Relaxed surfaces of Er3NiGaS7 (P63)

Miller indices refer to the conventional cell with roughly a = 9.5 Å, c = 6.2 Å. A slab's termination, or an adsorbate's site, needn't be the most stable one. Unless it was free, the lattice is the bulk crystal's, which may come from another functional.

A (20-21) slab (24 Er, 8 Ga, 8 Ni and 56 S atoms, net moment 0.3 μB), relaxed in r2SCAN with the first 38 atoms held:
96
Lattice="9.4839 0 0 4.742 14.7458 0 0 0 28.3259" pbc="T T F"
Er 12.009 13.718 11.928
Ga 4.742 5.729 12.048
S 2.878 4.458 12.181
S 9.35 14.266 12.167
Er 6.652 13.422 12.369
S 6.383 4.243 12.502
Ga 9.484 1.661 12.616
Er 4.435 2.228 12.569
Er 9.791 5.901 12.591
Er 12.316 9.453 12.791
Ni 9.484 11.874 12.873
Er 6.959 9.157 13.233
S 4.965 11.127 13.231
S 4.742 7.59 13.296
S 9.617 9.587 13.649
S 14.002 14.465 13.751
S 9.484 3.522 13.865
S 7.843 6.603 14.48
S 11.212 12.728 14.461
S 6.337 1.594 14.573
Ni 9.484 14.416 14.578
S 7.889 12.599 14.653
S 3.014 1.465 14.765
S 11.348 6.388 14.801
Er 7.267 4.058 15.338
Ga 4.742 10.814 15.459
S 4.608 4.606 15.578
S 12.362 9.544 15.592
Er 1.91 3.762 15.78
S 6.383 9.328 15.913
Ga 9.484 6.747 16.027
Er 4.435 7.314 15.98
Er 9.791 10.986 16.001
Er 12.316 14.538 16.201
Ni 4.742 2.213 16.283
S 9.707 1.466 16.642
Er 6.959 14.242 16.643
S 4.742 12.675 16.707
S 12.466 10.789 7.644
S 8.185 2.606 7.816
S 1.678 2.761 7.75
S 11.166 6.176 7.828
Ni 9.584 4.359 7.914
S 7.868 5.956 7.989
S 6.738 10.714 7.982
S 7.482 14.075 8.637
Er 12.055 8.536 8.818
S 9.439 9.108 8.792
Ga 4.737 11.186 8.978
Ga 4.574 0.389 9.132
Er 6.815 8.242 9.054
Er 9.05 11.789 9.114
S 10.993 13.776 9.065
Er 0.372 0.921 9.209
Er 2.723 4.389 9.495
Ni 9.535 6.758 9.48
Er 7.019 4.032 9.745
S 4.961 6.016 9.736
S 4.725 2.515 9.773
S 9.61 4.507 10.348
S 4.717 13.121 10.332
S 4.661 9.332 10.381
S 7.84 1.499 11.075
S 11.229 7.62 11.188
Ni 9.511 9.344 11.202
S 11.076 11.231 11.184
S 7.922 7.516 11.31
S 1.883 1.31 11.429
S 7.788 11.141 11.377
S 9.633 14.586 16.987
S 9.331 4.813 17.198
S 9.443 8.617 17.263
S 6.512 3.024 17.895
S 6.42 6.701 17.933
S 7.851 11.761 17.876
Ni 4.824 4.691 18.023
S 3.19 2.841 18.125
S 2.868 6.685 18.05
S 11.29 11.408 18.382
Er 7.158 9.254 18.618
Ga 9.544 1.219 18.926
S 12.369 14.663 19.042
Er 5.145 0.984 19.24
Er 4.271 12.303 19.181
Er 11.118 8.755 19.3
S 6.242 14.268 19.326
Er 7.795 4.953 19.447
Ni 4.663 7.205 19.358
S 4.608 9.586 19.572
Ga 9.354 11.94 19.637
Er 2.151 4.795 19.718
S 9.558 3.048 20.248
S 4.834 5.089 20.363
S 9.769 6.534 20.376
S 8.989 9.878 20.555
S 9.479 13.781 20.848

A (10-10) slab (12 Er, 4 Ga, 4 Ni and 28 S atoms), relaxed in r2SCAN:
48
Lattice="6.1233 0 0 0 9.4839 0 0 0 31.7066" pbc="T T F"
Ni 4.945 0.018 8.156
S 1.321 4.764 8.519
S 3.819 1.816 8.572
S 3.811 7.716 8.59
S 0.736 0.018 9.254
Er 6.083 2.631 9.63
Er 6.076 6.893 9.651
Ga 2.499 4.753 10.436
S 4.741 4.756 10.507
Er 3.115 0.045 10.558
S 1.716 2.977 11.623
S 1.693 6.495 11.652
S 4.753 1.771 12.05
S 4.731 7.764 12.029
Er 6.109 4.716 12.876
S 1.808 0.007 13.029
Ga 5.695 0.012 13.117
S 3.664 4.742 13.963
Er 3.036 2.073 14.226
Er 3.031 7.411 14.205
S 0.572 3.04 14.945
S 0.567 6.435 14.93
S 4.645 -0.001 15.108
Ni 2.046 4.742 15.832
Ni 5.107 4.742 15.876
S 1.583 0.002 16.6
S 3.628 3.05 16.777
S 3.633 6.445 16.762
Er 6.092 2.074 17.502
Er 6.097 7.412 17.481
S 0.601 4.743 17.745
Ga 2.633 9.473 18.59
S 4.869 9.478 18.679
Er 3.047 4.77 18.831
S 1.668 1.72 19.679
S 1.691 7.713 19.658
S 4.754 2.99 20.055
S 4.777 6.508 20.085
Er 0.052 9.439 21.149
S 1.678 4.728 21.2
Ga 5.56 4.732 21.271
Er 3.013 2.591 22.056
Er 3.02 6.854 22.078
S 3.798 9.466 22.455
S 0.749 1.767 23.118
S 0.756 7.667 23.135
S 4.382 4.719 23.188
Ni 1.883 9.465 23.552

A (10-10) slab (18 Er, 6 Ga, 6 Ni and 42 S atoms), relaxed in r2SCAN:
72
Lattice="6.1233 0 0 0 9.4839 0 0 0 39.9199" pbc="T T F"
Ni 4.941 9.475 8.164
S 1.322 4.731 8.491
S 3.794 1.755 8.619
S 3.826 7.658 8.557
S 0.739 9.482 9.253
Er 6.099 6.86 9.582
Er 6.072 2.605 9.657
Ga 2.499 4.786 10.41
S 4.742 4.758 10.498
Er 3.112 9.349 10.575
S 1.743 6.602 11.563
S 1.666 3.093 11.668
S 4.723 1.699 11.969
S 4.77 7.693 12.15
Er 6.102 4.948 12.861
S 1.831 0.037 13.05
Ga 5.718 0.02 13.112
S 3.662 4.846 13.989
Er 3.065 2.183 14.105
Er 3.026 7.523 14.425
S 0.59 3.111 14.84
S 0.568 6.463 15.028
S 4.685 0.144 15.116
Ni 2.05 4.741 15.88
Ni 5.107 4.733 15.899
S 1.62 9.278 16.554
S 3.648 3.001 16.735
S 3.625 6.359 16.897
Er 6.117 1.908 17.193
Er 6.1 7.279 17.648
S 0.578 4.619 17.795
Ga 2.594 9.478 18.582
S 4.836 9.476 18.598
Er 3.053 4.472 18.944
S 1.629 1.853 19.437
S 1.619 7.83 19.785
S 4.68 6.396 20.135
S 4.691 2.89 20.483
Er 6.114 0.27 20.975
Ga 5.656 4.749 21.338
S 1.775 4.751 21.322
S 3.639 0.124 22.125
Er 3.038 6.948 22.272
Er 3.056 2.834 22.727
S 0.564 7.868 23.023
S 0.587 1.741 23.185
S 4.682 4.948 23.366
Ni 2.045 0.009 24.021
Ni 5.112 0.001 24.04
S 1.624 4.598 24.805
S 3.63 7.763 24.892
S 3.652 1.631 25.08
Er 6.087 6.703 25.495
Er 0.003 2.559 25.815
S 0.601 9.38 25.931
Ga 2.656 4.722 26.809
S 4.893 4.705 26.871
Er 3.041 9.278 27.058
S 1.707 6.532 27.772
S 1.661 3.043 27.952
S 4.728 1.649 28.252
S 4.805 7.623 28.357
Er 0.05 4.876 29.346
S 1.679 9.468 29.42
Ga 5.56 9.44 29.508
Er 3.009 2.136 30.262
Er 3.036 7.365 30.335
S 3.8 4.744 30.666
S 0.735 2.985 31.304
S 4.383 0.01 31.427
S 0.765 6.567 31.366
Ni 1.879 4.75 31.754

A (11-21) slab (18 Er, 6 Ga, 6 Ni and 42 S atoms, net moment 0.6 μB), relaxed in r2SCAN with the first 28 atoms held:
72
Lattice="11.2889 0 0 -0.6623 11.2695 0 0 0 27.161" pbc="T T F"
S 5.507 8.637 11.389
S 1.695 8.585 11.524
S 8.507 10.589 11.897
S 4.292 0.561 12.023
S 1.6 2.738 12.101
Ni 7.755 8.224 12.182
S 7.432 2.134 12.502
Ga 0.754 4.79 12.525
S 7.071 5.932 12.544
Er 10.365 1.662 12.676
Er 5.921 10.787 13.041
S 10.072 7.884 13.053
S 9.944 4.321 13.222
Er 4.518 6.658 13.162
S 4.488 3.718 13.622
S 0.331 11.093 13.666
S 1.969 6.079 13.897
Ni 9.415 9.985 14.056
S 3.731 9.14 14.2
Er 3.116 1.438 14.308
Ga 6.398 2.795 14.4
Er 1.051 8.579 14.429
S 7.28 8.95 14.525
Er 8.558 6.434 14.794
S 9.491 0.889 15.138
S 5.678 0.838 15.273
S 1.202 2.842 15.647
S 7.614 4.084 15.772
S 2.457 5.03 7.782
S 5.214 6.866 8.173
S 8.823 10.221 8.346
Ni 4.534 4.693 8.569
S 3.475 9.67 8.682
S 3.86 2.565 8.786
Er 6.205 9.268 8.967
Ga 8.782 0.76 9.349
S 6.767 4.323 9.321
Er 2.805 7.139 9.361
S 6.626 0.634 9.549
Er 1.399 3.137 9.482
S 1.133 0.228 9.882
S 9.968 2.554 9.971
S 8.356 7.477 9.95
Ni 6.14 6.393 10.295
S 0.318 5.58 10.385
Er 10.371 9.29 10.546
Ga 2.425 10.526 10.493
Er 8.909 4.967 10.786
S 3.996 5.393 10.914
Er 5.265 2.859 10.974
Ni 0.449 0.472 15.945
S 4.803 6.283 15.935
S 10.265 9.377 16.205
Ga 4.064 8.439 16.349
Er 2.292 5.131 16.384
S 10.736 5.479 16.588
S 2.203 11.257 16.771
Er 7.674 10.19 16.854
S 1.97 7.802 17.042
Er 9.727 2.854 17.185
S 7.749 7.31 17.344
Ni 2.197 2.052 17.548
Er 5.218 0.925 17.782
Er 6.38 5.042 17.8
S 5.217 9.605 17.875
S 4.078 3.422 17.954
S 7.779 1.174 18.199
Er 0.436 9.73 18.243
S 0.205 1.071 18.295
Ga 9.619 6.424 18.392
S 8.62 4.474 19.145
S 10.553 7.972 19.688

A (12-30) slab (24 Er, 8 Ga, 8 Ni and 56 S atoms), relaxed in r2SCAN:
96
Lattice="6.1233 0 0 0 25.0921 0 0 0 27.8662" pbc="T T F"
S 1.233 8.683 7.614
S 0.443 16.829 7.913
S 4.925 0.948 8.13
S 1.926 23.589 8.138
S 1.434 12.972 8.249
S 1.568 4.534 8.653
Er 2.506 6.911 8.897
Er 0.189 10.582 8.877
Ga 6.116 24.328 8.9
S 0.555 19.731 9.045
Ni 5.174 17.985 9.193
S 3.794 16.239 9.393
Ni 1.93 17.77 9.352
Er 2.62 21.259 9.369
Er 5.902 3.097 9.705
Er 0.055 14.955 9.693
S 4.549 5.474 9.972
Er 3.234 25.052 10.019
Ga 2.564 12.616 10.143
S 4.801 12.569 10.109
S 4.802 22.872 10.056
S 4.485 8.984 10.37
S 3.764 19.139 10.571
S 0.68 0.551 10.923
S 3.503 2.497 10.857
S 1.653 10.668 10.981
Ga 5.476 7.131 11.186
S 0.752 17.164 11.277
S 1.597 7.114 11.357
S 1.667 22.032 11.622
S 1.754 14.053 11.695
Er 0.036 19.673 11.774
Er 3.216 16.707 12.007
Er 2.868 4.842 12.148
S 0.451 3.597 12.291
Er 6.086 12.143 12.528
Ni 2.046 1.77 12.565
Ni 5.008 1.782 12.572
Er 3.003 8.995 12.758
S 3.686 24.909 12.758
S 4.797 14.664 12.932
Er 0.021 23.819 12.92
S 4.535 6.768 13.227
S 4.965 21.485 13.423
S 3.652 11.524 13.593
Ga 2.752 21.469 13.593
S 0.492 9.597 13.794
S 4.77 18.104 13.837
S 1.709 19.533 14.032
S 3.554 2.948 14.075
S 0.59 1.021 14.276
Ga 5.813 16.168 14.276
S 1.903 16.153 14.447
S 1.473 5.776 14.641
Er 3.083 13.818 14.948
S 1.736 22.973 14.937
Er 6.064 3.549 15.11
S 0.625 12.728 15.111
Er 3.024 0.402 15.341
Ni 1.947 10.762 15.297
Ni 5.108 10.774 15.304
S 3.514 8.948 15.577
Er 5.93 7.703 15.72
Er 0.155 20.931 15.862
Er 3.098 17.965 16.096
S 4.729 15.605 16.248
S 4.816 23.584 16.175
S 4.658 5.431 16.511
S 3.814 20.474 16.593
Ga 2.415 5.414 16.683
S 4.714 1.878 16.889
S 3.742 11.994 16.946
S 0.442 10.048 17.012
S 0.702 18.498 17.298
S 1.423 3.561 17.5
Ga 5.626 25.021 17.726
Er 0.173 12.585 17.85
S 1.74 14.764 17.813
S 1.74 25.069 17.76
S 1.488 7.071 17.897
Er 2.842 9.447 18.164
Er 3.117 22.682 18.177
Er 5.682 16.378 18.5
Ni 4.992 19.867 18.518
S 0.732 21.398 18.476
Ni 2.112 19.653 18.677
S 3.616 17.906 18.824
Er 3.25 1.963 18.992
Er 5.57 5.631 18.97
Ga 3.055 13.309 18.969
S 4.63 8.008 19.215
S 4.495 24.666 19.621
S 1.864 11.596 19.739
S 4.988 14.048 19.731
S 3.505 20.809 19.957
S 4.294 3.863 20.255

A (21-31) slab (24 Er, 8 Ga, 8 Ni and 56 S atoms, net moment 1.1 μB), relaxed in r2SCAN with the first 40 atoms held:
96
Lattice="11.2889 0 0 -2.6591 15.2596 0 0 0 26.2295" pbc="T T F"
S 4.539 6.58 11.173
S 0.535 13.647 11.161
S 9.424 1.609 11.275
Er 0.722 2.769 11.259
S 6.312 3.441 11.444
Ga 4.228 0.375 11.459
Er 2.27 8.061 11.601
Ni 6.856 5.787 11.667
S 6.368 13.365 11.828
S 7.33 8.223 11.948
S -1.969 11.412 12.011
S 1.627 5.207 12.144
S 4.218 10.055 12.117
S 9.103 5.084 12.219
S -0.409 7.939 12.195
Er 2.731 12.359 12.195
S 3.013 1.961 12.473
S 3.48 15.041 12.511
Er 6.77 10.797 12.716
Er 4.189 4.369 12.912
Ni 5.195 7.955 13.052
S -1.977 14.759 13.178
Er 8.229 2.807 13.434
Ga 7.214 14.161 13.767
S -0.127 2.723 13.93
S 1.217 10.915 13.942
S 6.103 5.944 14.044
Er 8.689 7.105 14.028
Ga 0.907 4.71 14.228
S 2.99 7.776 14.213
Ni 3.534 10.122 14.436
Er -1.051 12.397 14.37
S 5.705 2.441 14.597
S 4.009 12.559 14.717
S 8.657 0.488 14.78
S 9.594 9.542 14.913
S 0.896 14.391 14.886
Er 2.068 1.435 14.964
S 5.782 9.42 14.988
S 7.558 12.275 14.963
S 0.688 11.92 7.105
S 4.958 6.016 7.635
S 3.849 9.257 8.25
Er 1.108 9.668 8.193
S 7.97 2.229 8.404
Er 1.356 13.716 8.709
S 7.032 14.519 8.678
Er 5.769 3.658 8.909
Ga 3.164 5.671 8.857
S -1.408 8.861 8.92
Ni 10.191 1.484 9.037
S 1.427 7.048 9.099
S -0.563 3.886 9.199
Ga 4.759 10.977 9.232
S 5.012 0.851 9.275
S 7.691 5.761 9.359
Er 6.062 7.901 9.409
S 1.084 0.77 9.518
S 3.123 3.603 9.482
S 3.701 12.895 9.577
S 6.822 10.561 9.693
Er 7.6 0.069 10.068
Er -1.035 6.342 10.096
Ni 8.615 3.613 10.225
S 1.321 10.454 10.611
Er 8.735 13.885 10.661
Ga -0.866 9.749 10.939
S 2.844 4.136 15.205
S -0.254 6.345 15.204
Er 3.418 15.111 15.595
Ni 1.854 12.245 15.907
Er 0.981 8.691 16.008
S 8.639 3.753 16.056
Er 4.849 7.038 16.164
Ga 6.437 3.227 16.631
S 7.714 7.071 16.689
S 0.461 0.082 16.771
Er 5.265 11.526 16.756
S 2.889 10.33 16.854
Ga 8.802 9.064 17.022
S -0.395 12.189 16.993
Ni 0.372 14.462 17.128
Er 9.334 1.243 17.175
S 3.145 1.58 17.525
Er 9.942 5.767 17.469
S 2.558 6.901 17.519
Er 8.413 12.863 17.497
S 2.444 13.649 17.614
S 5.318 4.843 17.714
S 6.784 1.346 17.813
Ni 0.99 1.932 17.818
Er 2.731 4.306 17.785
S 6.061 13.85 17.87
S -0.653 8.279 18.135
S 7.424 10.51 18.117
S 0.075 3.747 18.463

A (10-11) slab (18 Er, 6 Ga, 6 Ni and 42 S atoms, net moment 1.3 μB), relaxed in r2SCAN with the first 34 atoms held:
72
Lattice="9.4839 0 0 4.742 10.2447 0 0 0 30.3108" pbc="T T F"
Ga 4.742 9.245 12.034
Er 9.177 9.796 12.179
S 11.212 5.162 12.549
S 4.519 7.036 12.457
S 2.878 1.783 12.555
S 7.889 4.977 12.687
S 6.383 1.473 12.786
Ga 4.742 3.025 12.853
Ni 9.484 6.715 13.221
Er 9.791 3.007 13.421
S 9.484 0.34 13.831
S 11.079 8.53 13.857
S 7.756 8.345 13.995
S 4.742 4.365 14.649
Er 12.316 6.29 14.793
Er 6.959 5.863 15.111
Er 7.267 0.355 15.399
S 7.843 3.04 15.436
S 9.617 6.13 15.646
S 1.864 2.73 15.668
Ni 9.484 8.545 15.676
Er 6.652 10.173 15.717
S 4.608 0.792 15.807
S 4.965 7.721 15.766
Ga 9.484 2.661 16.943
Er 4.435 3.211 17.088
S 9.26 0.452 17.366
S 2.878 5.443 17.464
S 11.212 8.822 17.458
S 7.889 8.637 17.597
S 6.383 5.133 17.695
Ga 4.742 6.685 17.762
Ni 4.742 0.13 18.13
Er 9.791 6.667 18.331
S 7.985 1.518 7.841
S 1.558 1.564 7.807
Ni 9.492 3.011 8.544
S 4.718 7.139 8.764
Er 4.819 9.818 8.832
S 11.021 4.723 9.071
S 7.908 4.578 9.169
S 4.698 0.663 9.691
Er 2.778 2.424 9.979
Er 6.813 2.142 10.153
Er 12.174 6.762 10.467
Er 6.562 6.479 10.607
S 12.405 9.539 10.666
S 9.542 2.339 10.843
S 4.874 4.111 10.806
Ni 9.487 4.874 10.825
S 6.63 9.308 10.781
S 9.404 7.339 10.89
S 9.488 4.004 18.742
S 6.457 2.012 18.752
S 2.923 1.792 18.894
S 4.776 8.083 19.503
Er 12.283 9.98 19.656
Er 7.139 9.445 20.075
Er 7.21 4.154 20.183
Ni 4.731 2.012 20.273
S 7.878 6.739 20.36
S 9.692 9.968 20.518
Er 1.821 3.574 20.599
S 11.332 6.289 20.667
S 9.894 1.037 20.879
S 4.637 4.128 21.26
Er 4.31 6.795 21.664
Ga 9.398 6.24 22.064
S 9.1 3.963 22.19
S 12.307 8.949 22.424
Ga 4.79 9.848 22.514
S 6.384 8.391 22.704

A (10-10) slab (12 Er, 4 Ga, 4 Ni and 28 S atoms), relaxed in r2SCAN with the first 22 atoms held:
48
Lattice="6.1233 0 0 0 9.4839 0 0 0 30.9924" pbc="T T F"
S 4.691 1.641 11.91
S 4.691 7.62 12.297
Er 6.117 5.049 12.761
S 1.79 0 13.116
Ga 5.672 0 13.116
S 3.644 4.876 13.935
Er 3.056 2.217 14.041
Er 3.056 7.574 14.573
S 0.583 3.147 14.778
S 0.583 6.47 15.01
S 4.691 0.223 15.139
Ni 2.05 4.742 15.853
Ni 5.112 4.742 15.853
S 1.629 9.26 16.567
S 3.644 3.014 16.697
S 3.644 6.337 16.928
Er 6.117 1.91 17.134
Er 6.117 7.267 17.666
S 0.583 4.608 17.772
Ga 2.611 0 18.591
S 4.851 0 18.591
Er 3.056 4.435 18.946
S 3.984 1.939 8.076
Ni 2.713 0.21 8.2
S 1.327 4.708 8.332
Ni 4.989 0.058 8.402
S 3.786 7.741 8.436
S 0.822 0.033 9.227
Er 6.089 6.852 9.311
Er 6.034 2.609 9.535
Ga 2.491 4.792 10.264
S 4.74 4.805 10.414
Er 3.068 9.104 10.751
S 1.68 6.656 11.341
S 1.633 3.156 11.584
S 1.701 1.864 19.479
S 1.635 7.784 19.764
S 4.7 6.378 20.106
S 4.812 2.864 20.308
Er 0.044 0.223 21.005
S 1.664 4.72 21.429
Ga 5.54 4.721 21.408
S 3.861 0.027 22.149
Er 3.011 7.053 22.086
Er 3.08 2.529 22.269
S 4.365 4.81 23.315
S 0.928 8.528 23.282
S 0.957 1.151 23.352

A (10-12) slab (24 Er, 8 Ga, 8 Ni and 56 S atoms, net moment 1.4 μB), relaxed in r2SCAN with the first 38 atoms held:
96
Lattice="9.4839 0 0 0 17.5308 0 0 0 28.4807" pbc="T T F"
S 4.519 4.447 12.022
S 4.876 10.38 11.96
Ga 4.742 6.685 12.234
Er 9.177 7.174 12.527
S 0.223 11.874 12.521
Ni 0 3.924 12.665
Ni 4.742 12.69 12.665
Er 7.267 14.739 12.974
Er 1.91 14.241 13.16
S 4.742 1.268 13.378
S 7.62 9.211 13.513
S 4.608 15.044 13.489
S 1.641 8.848 13.648
S 1.595 5.488 13.784
S 7.843 17.307 13.763
S 7.756 5.272 13.865
S 1.864 16.944 13.898
Er 2.832 3.076 14.055
Ga 0 10.32 14.147
Er 6.959 2.577 14.241
S 4.742 7.468 14.334
S 3.147 12.239 14.535
S 6.47 12.456 14.454
Er 5.049 10.143 14.688
S 0.134 2.684 14.829
S 9.26 14.281 14.89
Ga 0 16.52 15.103
S 4.965 4.178 15.389
Er 4.435 17.008 15.396
Ni 0 4.994 15.534
Ni 4.742 13.759 15.534
Er 2.525 7.043 15.843
Er 6.652 6.545 16.029
S 0 11.103 16.246
S 2.878 1.515 16.382
S 9.35 7.348 16.358
S 6.383 1.152 16.517
S 3.101 9.611 16.631
S 4.743 16.805 7.795
S 7.662 3.203 8.108
S 1.767 3.251 8.087
S 4.715 5.629 8.555
Er 6.841 0.841 8.745
Er 2.675 0.903 8.674
S 3.284 10.313 8.874
S 6.324 10.371 8.875
S 0.016 0.422 9.086
Er 4.838 8.122 9.308
Ni 9.466 2.805 9.518
S 4.769 2.185 9.766
Er 4.657 15.11 9.823
Ni 4.77 11.554 9.961
Er 6.636 4.519 10.12
Er 2.65 4.709 10.056
S 9.451 8.961 10.42
S 9.424 5.19 10.625
S 6.351 13.129 10.838
S 2.866 16.771 10.804
S 3.132 13.01 10.877
S 6.49 16.659 10.873
S 2.948 7.435 11.018
S 6.632 7.199 11.08
Er 7.582 10.585 11.201
Ga 4.703 0.511 11.291
Er 2.091 10.197 11.269
S 9.464 15.073 11.507
S 7.811 2.447 11.679
S 1.706 2.513 11.672
Er 0.186 0.175 11.756
S 6.443 15.379 16.621
S 2.903 15.112 16.66
Ga 4.729 2.57 16.839
S 6.641 9.278 16.855
Er 7.572 12.966 16.86
Er 2.359 12.384 17.094
S 9.427 17.35 17.21
S 1.791 4.749 17.305
S 7.837 4.511 17.373
Er 0.26 2.568 17.556
S 4.946 12.587 17.65
Ga 4.733 8.688 17.774
Ni 9.482 5.831 17.917
S 4.549 6.553 17.89
Er 9.11 9.398 18.083
Ni 4.72 14.829 18.053
S 0.418 13.932 18.419
Er 7.066 17.075 18.687
Er 1.889 16.472 18.831
S 7.605 11.277 19.337
S 1.696 10.667 19.398
S 4.551 16.563 19.444
S 7.699 2.019 19.594
Ga 0.093 12.128 19.623
S 1.835 1.568 19.694
Ga 9.374 0.936 20.444
S 9.107 16.304 20.55

A (11-22) slab (24 Er, 8 Ga, 8 Ni and 56 S atoms), relaxed in r2SCAN with the first 37 atoms held:
96
Lattice="11.2889 0 0 0 16.4266 0 0 0 27.5314" pbc="T T F"
S 1.106 7.37 11.919
S 6.638 1.075 11.992
Ga 4.737 10.951 11.988
Ga 10.382 13.689 11.988
S 2.827 12.156 12.054
Er 10.881 5.121 12.195
S 8.284 12.871 12.175
Er 4.721 3.093 12.529
S 1.788 3.556 12.725
S 7.244 4.27 12.846
S 5.41 14.508 12.784
S 10.83 10.132 12.929
Er 3.374 6.933 13.398
Er 8.761 1.812 13.565
S 6.054 7.499 13.615
S 9.603 7.138 13.722
Er 2.858 14.614 13.732
S 3.846 0.844 13.794
S 0.034 0.714 13.857
Er 8.244 9.494 13.898
S 5.953 10.951 13.871
S 0.309 13.689 13.871
Ni 6.094 0 14.089
Ni 0.45 8.213 14.089
S 8.411 15.583 14.491
Ga 0.754 2.738 14.56
S 10.132 3.943 14.626
Ga 6.398 5.476 14.56
S 2.654 9.288 14.564
S 4.3 4.657 14.747
Er 6.898 13.334 14.768
Er 0.737 11.306 15.101
S 9.093 11.769 15.297
S 1.427 6.295 15.356
S 3.261 12.484 15.418
S 6.847 1.918 15.501
Er 10.679 15.146 15.97
S 2.089 14.621 7.834
S 7.68 9.969 7.888
S 2.887 10.797 8.617
S 8.496 13.875 8.61
S 0.78 0.839 8.683
S 6.444 7.282 8.719
Er 5.274 9.675 9.027
Er 10.953 14.851 8.951
Ni 8.433 8.272 9.182
Ni 2.779 16.338 9.164
S 10.491 9.302 9.433
S 4.95 15.462 9.377
Er 3.374 13.26 9.654
Er 8.756 11.448 9.799
S 5.836 11.99 10.234
S 9.287 6.369 10.3
S 0.05 12.517 10.272
S 3.451 1.78 10.362
Er 1.472 10.03 10.739
Er 7.248 14.944 10.704
Er 6.722 6.514 11.191
S 9.9 15.796 11.218
Er 0.846 1.382 11.261
S 9.936 2.846 11.298
S 4.302 5.434 11.348
S 4.042 8.905 11.329
S 7.791 9.2 11.303
S 2.195 15.334 11.269
Ni 10.069 8.251 11.509
Ni 4.414 16.402 11.501
Er 4.793 9.842 15.984
Er 10.212 6.566 16.216
S 2.056 15.767 16.319
Er 4.356 1.071 16.398
S 2.067 2.715 16.379
S 7.665 5.402 16.416
S 0.027 9.021 16.414
S 5.791 15.323 16.351
Ni 7.807 0.097 16.479
Ni 2.214 8.146 16.46
S 7.401 8.794 16.473
Ga 7.853 10.926 16.914
Ga 2.187 13.669 16.927
Er 3.074 5.159 17.049
S 6.007 11.953 17.339
S 0.206 12.911 17.423
Er 8.015 2.986 17.574
S 4.186 7.589 17.591
S 9.703 0.76 17.681
S 5.179 3.31 17.945
S 10.458 4.286 18.04
Er 6.694 6.857 18.267
Er 0.695 2.063 18.417
S 9.229 7.588 18.925
S 2.903 0.737 19.285
Ga 3.644 2.767 19.43
Ga 9.309 5.506 19.49
S 2.073 4.27 19.572
S 7.37 4.616 19.89

A (30-31) slab (30 Er, 10 Ga, 10 Ni and 70 S atoms, net moment 0.2 μB), relaxed in r2SCAN with the first 49 atoms held:
120
Lattice="9.4839 0 0 4.742 20.1226 0 0 0 28.9515" pbc="T T F"
Er 1.91 5.55 11.903
S 9.484 10.579 12.555
S 7.843 13.72 12.639
Ni 4.742 4.109 12.661
Ga 4.742 18.036 12.89
Er 7.574 1.71 12.991
S 11.348 13.562 12.992
S 9.707 3.434 13.141
S 9.26 6.812 13.087
S 12.362 16.806 13.236
Er 9.791 18.297 13.396
Er 2.217 1.492 13.476
S 6.337 8.798 13.58
S 6.383 16.648 13.59
S 4.876 1.987 13.813
S 3.014 8.704 13.791
S 4.742 20.082 13.804
Ni 4.742 6.904 13.911
Er 7.267 11.357 13.916
Er 4.435 14.675 13.997
S 6.47 5.22 14.082
S 4.608 11.938 14.06
Ga 9.484 14.123 14.139
S 3.147 5.126 14.293
Er 11.394 11.14 14.402
S 9.484 16.169 15.054
S 7.843 19.31 15.138
Ni 4.742 9.699 15.16
Ga 9.484 3.503 15.389
Er 7.574 7.3 15.49
S 11.348 19.152 15.491
S 9.707 9.024 15.641
S 9.26 12.402 15.586
S 7.62 2.274 15.736
Er 5.049 3.765 15.895
Er 2.217 7.082 15.976
S 1.641 2.116 16.089
S 6.337 14.389 16.079
S 9.484 5.549 16.304
S 4.876 7.577 16.313
S 12.498 14.294 16.291
Ni 4.742 12.494 16.41
Er 7.267 16.947 16.416
Er 9.177 0.142 16.496
S 6.47 10.81 16.581
S 4.608 17.528 16.559
Ga 9.484 19.713 16.639
S 3.147 10.716 16.792
Er 11.394 16.73 16.901
S 7.413 2.312 7.943
S 1.973 2.165 8.091
S 11.171 17.693 8.653
S 7.831 17.51 8.858
Er 4.496 2.922 9.01
S 4.672 0.442 9.067
Ga 9.407 2.863 9.063
S 11.139 14.339 9.146
Ni 9.564 15.932 9.055
S 8.169 14.201 9.245
Er 7.33 0.031 9.269
Er 6.767 19.942 9.538
S 9.526 4.916 9.937
Ni 9.516 18.505 10.194
S 7.552 8.05 10.27
S 4.926 17.925 10.546
S 9.378 1.13 10.607
S 1.956 7.891 10.587
S 2.76 11.153 10.615
Er 12.193 16.223 10.619
Er 9.837 12.781 10.914
Er 7.006 15.927 10.932
Ga 4.565 12.291 10.979
S 6.303 3.2 11.064
S 6.281 10.999 11.097
S 4.716 14.501 11.196
S 3.081 3.052 11.257
S 9.604 16.507 11.428
Ni 4.756 1.289 11.493
Er 7.447 5.767 11.467
S 4.656 6.244 11.483
Ga 9.419 8.487 11.462
Er 4.388 8.979 11.476
S 11.225 19.748 11.721
S 7.903 19.637 11.866
S 4.679 1.649 17.542
Ni 4.74 15.433 17.541
S 3.126 4.874 17.591
Ga 9.516 9.148 17.911
Er 7.638 12.849 18.049
S 9.33 18.032 18.137
S 6.532 4.605 18.171
S 9.673 14.697 18.176
S 7.583 7.935 18.263
Er 5.105 9.2 18.315
Er 11.56 12.728 18.364
S 10.969 7.559 18.62
S 6.387 20.049 18.568
S 12.38 20.112 18.676
Er 2.417 2.583 18.759
Er 8.99 5.694 18.804
S 4.891 12.429 18.894
Ni 4.8 18.127 18.931
S 9.5 11.118 18.969
S 6.418 16.41 19.08
Ga 4.607 5.41 19.302
S 12.707 16.393 19.27
Er 6.299 2.204 19.537
S 9.372 3.056 19.698
Ni 9.428 0.692 19.938
S 4.718 7.424 20.169
Er 7.792 18.498 20.324
Er 4.932 14.509 20.362
Ga 9.62 14.739 20.491
S 4.21 3.525 20.573
Er 11.588 18.45 20.589
S 7.544 13.659 20.709
S 4.983 0.157 20.941
S 11.685 13.639 20.872
S 4.794 18.906 21.209
S 9.582 16.821 21.442
